Relaxed structures: Fm-3m PbTe(100) on F-43m BeSe(100)

5 cells of PbTe(100) on 8 of BeSe(100), with [031] along [001]; the film is strained by +0.2% and +0.2% in the plane and +0.2% along its normal. The learned potential PET-MAD placed the film on the substrate, for up to three pairs of terminations. DFT then relaxed up to 6 Å on each side of the interface, with the rest of the substrate held and the rest of the film rigid, and the same atoms of each slab alone.

The interface (56 Be, 35 Pb, 56 Se and 35 Te atoms), relaxed in r2SCAN+rVV10:
182
Lattice="7.291 7.291 0 -7.291 7.291 0 0 0 51.84" pbc="T T F"
Be -1.81 5.47 6.79
Be -5.456 9.116 6.79
Be 1.835 9.116 6.79
Be -1.81 12.761 6.79
Se -1.821 3.479 6.865
Se 1.823 3.814 6.865
Se -5.467 7.125 6.865
Se 1.824 7.125 6.865
Se -1.823 7.46 6.865
Se 5.468 7.46 6.865
Se -1.821 10.77 6.865
Se 1.823 11.105 6.865
Be 0.001 0 8.201
Be -3.644 3.646 8.201
Be 0.001 3.641 8.204
Be 3.647 3.646 8.201
Be -3.645 7.287 8.204
Be 0.001 7.291 8.201
Be 3.646 7.287 8.204
Be 0.001 10.932 8.204
Se 0.007 1.82 9.511
Se -3.639 5.465 9.511
Se -0.006 5.467 9.507
Se 3.652 5.465 9.511
Se -3.651 9.113 9.507
Se 0.007 9.111 9.511
Se 3.64 9.113 9.507
Se -0.006 12.758 9.507
Be -1.823 1.823 10.786
Be 1.823 1.823 10.796
Be -5.468 5.469 10.786
Be -1.822 5.468 10.796
Be 1.823 5.469 10.786
Be 5.469 5.468 10.796
Be -1.823 9.114 10.786
Be 1.824 9.114 10.796
Se -1.823 3.646 12.07
Se 1.823 3.646 12.07
Se -5.468 7.291 12.07
Se -1.823 7.291 12.07
Se 1.823 7.291 12.07
Se 5.468 7.291 12.07
Se -1.823 10.937 12.07
Se 1.823 10.937 12.07
Be 0 0 13.359
Be -3.646 3.646 13.359
Be 0 3.646 13.359
Be 3.645 3.646 13.359
Be -3.645 7.291 13.359
Be 0 7.291 13.359
Be 3.645 7.291 13.359
Be 0 10.937 13.359
Se 0 1.823 14.648
Se -3.646 5.468 14.648
Se 0 5.468 14.648
Se 3.645 5.468 14.648
Se -3.646 9.114 14.648
Se 0 9.114 14.648
Se 3.646 9.114 14.648
Se 0 12.759 14.648
Be -1.823 1.823 15.937
Be 1.823 1.823 15.937
Be -5.468 5.468 15.937
Be -1.823 5.468 15.937
Be 1.823 5.468 15.937
Be 5.468 5.468 15.937
Be -1.823 9.114 15.937
Be 1.823 9.114 15.937
Se -1.823 3.646 17.226
Se 1.823 3.646 17.226
Se -5.468 7.291 17.226
Se -1.823 7.291 17.226
Se 1.823 7.291 17.226
Se 5.468 7.291 17.226
Se -1.823 10.937 17.226
Se 1.823 10.937 17.226
Be 0 0.001 18.528
Be -3.646 3.646 18.509
Be 0.002 3.608 18.509
Be 3.646 3.646 18.503
Be -3.648 7.265 18.512
Be -0.001 7.291 18.488
Be 3.647 7.319 18.511
Be -0.003 10.975 18.51
Se -0.003 5.44 19.732
Se -0.001 9.143 19.733
Se -3.653 5.441 19.811
Se 3.647 5.486 19.774
Se -3.646 9.097 19.779
Se 3.65 9.143 19.81
Se -0.001 1.792 19.857
Se 0.001 12.793 19.859
Be -1.791 5.387 21.045
Be 1.794 5.55 21
Be -1.794 9.034 21.01
Be 1.787 9.193 21.044
Be 5.419 5.484 21.102
Be -5.423 9.109 21.101
Be -5.432 5.484 21.159
Be 5.431 9.099 21.156
Se 1.623 7.371 22.245
Se 1.902 3.72 22.325
Se -1.625 7.205 22.258
Se -1.905 10.872 22.325
Se -1.84 3.622 22.463
Se -5.414 7.317 22.532
Se 5.414 7.275 22.533
Se 1.832 10.958 22.466
Be 0.075 3.242 23.244
Be 3.409 7.132 23.213
Be -3.411 7.47 23.219
Be -0.082 11.364 23.242
Pb 3.651 3.679 24.755
Te 0.662 2.367 25.5
Pb -0.878 5.344 25.476
Te -2.454 8.098 25.547
Pb 0.942 9.399 25.521
Te -0.676 12.278 25.485
Te 2.43 6.549 25.552
Pb -5.308 6.583 25.632
Pb 5.25 8.157 25.644
Te -3.636 3.707 25.694
Te -0.726 5.21 28.627
Pb -3.646 3.702 28.73
Te 0.725 9.465 28.657
Pb 0.736 2.334 28.804
Te 3.642 3.687 28.762
Te -5.165 6.619 28.803
Pb 2.3 6.572 28.765
Pb -2.308 8.095 28.767
Te 5.156 8.052 28.798
Pb -0.744 12.34 28.796
Te 0.725 2.232 32.026
Te -3.649 3.69 32.026
Pb 3.642 3.69 32.026
Pb -0.733 5.149 32.026
Pb -5.107 6.607 32.026
Te 2.184 6.607 32.026
Te -2.191 8.065 32.026
Pb 5.1 8.065 32.026
Pb 0.725 9.523 32.026
Te -0.733 12.44 32.026
Pb 0.725 2.232 35.287
Pb -3.649 3.69 35.287
Te 3.642 3.69 35.287
Te -0.733 5.149 35.287
Te -5.107 6.607 35.287
Pb 2.184 6.607 35.287
Pb -2.191 8.065 35.287
Te 5.1 8.065 35.287
Te 0.725 9.523 35.287
Pb -0.733 12.44 35.287
Te 0.725 2.232 38.548
Te -3.649 3.69 38.548
Pb 3.642 3.69 38.548
Pb -0.733 5.149 38.548
Pb -5.107 6.607 38.548
Te 2.184 6.607 38.548
Te -2.191 8.065 38.548
Pb 5.1 8.065 38.548
Pb 0.725 9.523 38.548
Te -0.733 12.44 38.548
Te 3.64 3.682 41.84
Te -0.735 5.14 41.84
Te -5.109 6.598 41.84
Te 5.098 8.056 41.84
Te 0.724 9.514 41.84
Pb 0.729 2.23 41.938
Pb -3.646 3.688 41.938
Pb 2.187 6.604 41.938
Pb -2.188 8.062 41.938
Pb -0.73 12.437 41.938
Pb 3.634 3.707 44.91
Pb -0.741 5.166 44.91
Pb -5.115 6.624 44.91
Pb 5.092 8.082 44.91
Pb 0.718 9.54 44.91
Te 0.72 2.23 45.058
Te -3.655 3.688 45.058
Te 2.178 6.604 45.058
Te -2.197 8.062 45.058
Te -0.739 12.437 45.058

The strained slab of Fm-3m PbTe(100) alone (35 Pb and 35 Te atoms), relaxed in r2SCAN+rVV10:
70
Lattice="7.291 7.291 0 -7.291 7.291 0 0 0 33.6" pbc="T T F"
Te 0.736 2.229 7.033
Te -3.638 3.683 7.031
Te 2.195 6.601 7.03
Te -2.182 8.056 7.032
Te -0.718 12.432 7.029
Pb 3.599 3.714 7.179
Pb -0.779 5.171 7.176
Pb -5.152 6.633 7.174
Pb 5.059 8.09 7.174
Pb 0.681 9.546 7.178
Pb 0.732 2.232 10.156
Pb -3.645 3.691 10.157
Te 3.645 3.685 10.25
Te -5.106 6.595 10.249
Pb 2.187 6.61 10.157
Pb -2.188 8.065 10.156
Te 5.105 8.06 10.249
Pb -0.731 12.438 10.155
Te -0.728 5.143 10.252
Te 0.727 9.518 10.25
Te 0.719 2.235 13.539
Te -3.655 3.693 13.539
Pb 3.636 3.693 13.539
Pb -0.739 5.151 13.539
Pb -5.113 6.61 13.539
Te 2.178 6.61 13.539
Te -2.197 8.068 13.539
Pb 5.094 8.068 13.539
Pb 0.719 9.526 13.539
Te -0.739 12.442 13.539
Pb 0.719 2.235 16.8
Pb -3.655 3.693 16.8
Te 3.636 3.693 16.8
Te -0.739 5.151 16.8
Te -5.113 6.61 16.8
Pb 2.178 6.61 16.8
Pb -2.197 8.068 16.8
Te 5.094 8.068 16.8
Te 0.719 9.526 16.8
Pb -0.739 12.442 16.8
Te 0.719 2.235 20.061
Te -3.655 3.693 20.061
Pb 3.636 3.693 20.061
Pb -0.739 5.151 20.061
Pb -5.113 6.61 20.061
Te 2.178 6.61 20.061
Te -2.197 8.068 20.061
Pb 5.094 8.068 20.061
Pb 0.719 9.526 20.061
Te -0.739 12.442 20.061
Te 3.634 3.684 23.353
Te -0.741 5.143 23.353
Te -5.115 6.601 23.353
Te 5.092 8.059 23.353
Te 0.718 9.517 23.353
Pb 0.723 2.232 23.451
Pb -3.652 3.691 23.451
Pb 2.181 6.607 23.451
Pb -2.194 8.065 23.451
Pb -0.736 12.44 23.451
Pb 3.628 3.71 26.423
Pb -0.747 5.168 26.423
Pb -5.121 6.627 26.423
Pb 5.086 8.085 26.423
Pb 0.712 9.543 26.423
Te 0.714 2.232 26.571
Te -3.661 3.691 26.571
Te 2.172 6.607 26.571
Te -2.203 8.065 26.571
Te -0.745 12.44 26.571

The interface (56 Be, 35 Pb, 56 Se and 35 Te atoms), relaxed in r2SCAN+rVV10:
182
Lattice="7.291 7.291 0 -7.291 7.291 0 0 0 56" pbc="T T F"
Se -1.826 3.645 7.545
Se -5.472 7.29 7.545
Se 1.819 7.29 7.545
Se -1.826 10.936 7.545
Be -3.177 3.644 9.093
Be -0.479 3.645 9.095
Be -6.823 7.29 9.093
Be -4.125 7.29 9.095
Be 0.468 7.29 9.093
Be 3.166 7.29 9.095
Be -3.177 10.935 9.093
Be -0.479 10.936 9.095
Se 0.001 1.821 10.25
Se -3.645 5.467 10.25
Se 3.646 5.466 10.25
Se 0.001 9.112 10.25
Se -0.004 5.468 10.252
Se -3.649 9.113 10.252
Se 3.642 9.113 10.252
Se -0.004 12.759 10.252
Be 1.821 5.441 11.547
Be -1.824 9.086 11.547
Be 5.467 9.086 11.547
Be 1.821 12.732 11.547
Be 1.821 1.847 11.551
Be -1.825 5.493 11.551
Be 5.466 5.493 11.551
Be 1.821 9.138 11.551
Se -1.822 3.642 12.819
Se 1.824 3.645 12.841
Se -5.468 7.287 12.819
Se -1.822 7.291 12.841
Se 1.823 7.287 12.819
Se 5.469 7.291 12.841
Se -1.822 10.933 12.819
Se 1.824 10.936 12.841
Be 0 0 14.109
Be -3.646 3.646 14.109
Be 0 3.646 14.109
Be 3.645 3.646 14.109
Be -3.645 7.291 14.109
Be 0 7.291 14.109
Be 3.645 7.291 14.109
Be 0 10.937 14.109
Se 0 1.823 15.398
Se -3.646 5.468 15.398
Se 0 5.468 15.398
Se 3.645 5.468 15.398
Se -3.646 9.114 15.398
Se 0 9.114 15.398
Se 3.646 9.114 15.398
Se 0 12.759 15.398
Be -1.823 1.823 16.687
Be 1.823 1.823 16.687
Be -5.468 5.468 16.687
Be -1.823 5.468 16.687
Be 1.823 5.468 16.687
Be 5.468 5.468 16.687
Be -1.823 9.114 16.687
Be 1.823 9.114 16.687
Se -1.823 3.646 17.976
Se 1.823 3.646 17.976
Se -5.468 7.291 17.976
Se -1.823 7.291 17.976
Se 1.823 7.291 17.976
Se 5.468 7.291 17.976
Se -1.823 10.937 17.976
Se 1.823 10.937 17.976
Be 0 0 19.264
Be -3.646 3.646 19.264
Be 0 3.646 19.264
Be 3.645 3.645 19.264
Be -3.645 7.291 19.264
Be 0 7.291 19.264
Be 3.645 7.291 19.264
Be 0 10.937 19.264
Se -0.005 5.469 20.537
Se -3.64 9.113 20.538
Se 3.642 9.114 20.532
Se 0.002 12.759 20.535
Se 0.001 1.822 20.555
Se -3.642 5.468 20.554
Se 3.648 5.469 20.554
Se -0.009 9.113 20.555
Be -1.8 5.467 21.834
Be 1.798 5.471 21.818
Be -5.439 9.111 21.825
Be -1.849 9.111 21.84
Be 1.839 9.113 21.814
Be 5.441 9.113 21.821
Be -1.795 12.759 21.827
Be 1.803 12.756 21.82
Se -1.829 3.64 23.13
Se 1.827 3.65 23.112
Se -5.453 7.282 23.122
Se 1.808 7.297 23.114
Se 5.468 7.294 23.121
Se -1.82 10.939 23.141
Se 1.817 10.93 23.117
Se -1.826 7.284 23.156
Be 0.013 0.48 24.258
Be 0.01 3.165 24.261
Be -3.658 4.077 24.291
Be 3.637 4.136 24.28
Be -3.65 6.815 24.321
Be 3.631 6.83 24.261
Be 0.002 7.737 24.313
Be 0.004 10.485 24.304
Se 0.038 1.821 25.804
Se -3.734 5.429 25.841
Se 3.614 5.492 25.813
Se 0.079 9.117 25.84
Te 0.489 6.221 28.925
Te -3.873 7.719 28.967
Te 1.967 10.603 28.99
Te -0.99 1.858 29.105
Pb 1.926 3.322 29.093
Pb -2.446 4.798 29.089
Pb 3.38 7.679 29.108
Pb -0.97 9.15 29.102
Te -2.388 12.041 29.059
Pb 0.499 13.538 29.111
Pb 0.481 6.225 32.09
Pb -3.87 7.702 32.11
Pb 1.958 10.602 32.112
Pb -2.412 12.05 32.149
Pb -0.972 1.86 32.179
Te 1.954 3.315 32.177
Te -2.424 4.779 32.196
Te 3.407 7.674 32.179
Te -0.95 9.137 32.213
Te 0.507 13.522 32.178
Te -0.961 1.853 35.489
Pb 1.955 3.311 35.489
Pb -2.42 4.77 35.489
Te 0.497 6.228 35.489
Te -3.878 7.686 35.489
Pb 3.413 7.686 35.489
Pb -0.961 9.144 35.489
Te 1.955 10.602 35.489
Te -2.42 12.061 35.489
Pb 0.497 13.519 35.489
Pb -0.961 1.853 38.749
Te 1.955 3.311 38.749
Te -2.42 4.77 38.749
Pb 0.497 6.228 38.749
Pb -3.878 7.686 38.749
Te 3.413 7.686 38.749
Te -0.961 9.144 38.749
Pb 1.955 10.602 38.749
Pb -2.42 12.061 38.749
Te 0.497 13.519 38.749
Te -0.961 1.853 42.01
Pb 1.955 3.311 42.01
Pb -2.42 4.77 42.01
Te 0.497 6.228 42.01
Te -3.878 7.686 42.01
Pb 3.413 7.686 42.01
Pb -0.961 9.144 42.01
Te 1.955 10.602 42.01
Te -2.42 12.061 42.01
Pb 0.497 13.519 42.01
Te 1.953 3.303 45.302
Te -2.421 4.761 45.302
Te 3.411 7.677 45.302
Te -0.963 9.135 45.302
Te 0.495 13.51 45.302
Pb -0.958 1.851 45.4
Pb 0.5 6.225 45.4
Pb -3.875 7.683 45.4
Pb 1.958 10.6 45.4
Pb -2.416 12.058 45.4
Pb 1.947 3.328 48.372
Pb -2.427 4.787 48.372
Pb 3.405 7.703 48.372
Pb -0.969 9.161 48.372
Pb 0.489 13.536 48.372
Te -0.967 1.851 48.52
Te 0.491 6.225 48.52
Te -3.884 7.683 48.52
Te 1.949 10.6 48.52
Te -2.425 12.058 48.52
